Relaxed crystal structures

MnFe5Al6 (Cmmm), relaxed in r2SCAN:
{"group": "Cmmm", "cell": {"a": 3.734, "b": 11.231, "c": 7.416}, "sites": [["Mn", "2a", 0, 0, 0], ["Fe", "2d", 0, 0, 0.5], ["Fe", "4i", 0, 0.3313, 0], ["Fe", "4j", 0, 0.3329, 0.5], ["Al", "4l", 0, 0.5, 0.2503], ["Al", "8n", 0, 0.1668, 0.2503]]}

W10FeAl (P3m1), relaxed in r2SCAN:
{"group": "P3m1", "cell": {"a": 4.44, "c": 10.901}, "sites": [["Al", "1a", 0, 0, 0], ["Fe", "1b", "1/3", "2/3", 0.0851], ["W", "1c", "2/3", "1/3", 0.1604], ["W", "1a", 0, 0, 0.2462], ["W", "1b", "1/3", "2/3", 0.3281], ["W", "1c", "2/3", "1/3", 0.4131], ["W", "1a", 0, 0, 0.4967], ["W", "1b", "1/3", "2/3", 0.582], ["W", "1c", "2/3", "1/3", 0.6667], ["W", "1a", 0, 0, 0.7496], ["W", "1b", "1/3", "2/3", 0.8398], ["W", "1c", "2/3", "1/3", 0.9141]]}

Mn5AlB6 (Pmmm), relaxed in r2SCAN:
{"group": "Pmmm", "cell": {"a": 2.978, "b": 2.95, "c": 24.103}, "sites": [["Al", "1a", 0, 0, 0], ["Al", "1g", 0, 0.5, 0.5], ["Mn", "2t", 0.5, 0.5, 0.0666], ["Mn", "2r", 0, 0.5, 0.1629], ["Mn", "2s", 0.5, 0, 0.2297], ["Mn", "2q", 0, 0, 0.3314], ["Mn", "2s", 0.5, 0, 0.4332], ["B", "2q", 0, 0, 0.0948], ["B", "2s", 0.5, 0, 0.1346], ["B", "2r", 0, 0.5, 0.2565], ["B", "2t", 0.5, 0.5, 0.2953], ["B", "2t", 0.5, 0.5, 0.3676], ["B", "2r", 0, 0.5, 0.4056]]}

V10FeAl (P-3m1), relaxed in r2SCAN:
{"group": "P-3m1", "cell": {"a": 4.234, "c": 10.342}, "sites": [["Al", "1a", 0, 0, 0], ["Fe", "1b", 0, 0, 0.5], ["V", "2c", 0, 0, 0.2588], ["V", "2d", "1/3", "2/3", 0.0968], ["V", "2d", "1/3", "2/3", 0.3406], ["V", "2d", "1/3", "2/3", 0.5811], ["V", "2d", "1/3", "2/3", 0.8332]]}

Mn5AlB6 (P21/m), relaxed in r2SCAN:
{"group": "P2_1/m", "cell": {"a": 5.609, "b": 8.799, "c": 4.11, "beta": 90.82}, "sites": [["Al", "2e", 0.8282, 0.25, 0.8922], ["Mn", "4f", 0.8231, 0.5796, 0.8799], ["Mn", "2e", 0.3229, 0.25, 0.6294], ["Mn", "4f", 0.3232, 0.5872, 0.6169], ["B", "2e", 0.9796, 0.25, 0.3975], ["B", "4f", 0.9566, 0.581, 0.3881], ["B", "2e", 0.4579, 0.25, 0.1216], ["B", "4f", 0.4755, 0.582, 0.1143]]}
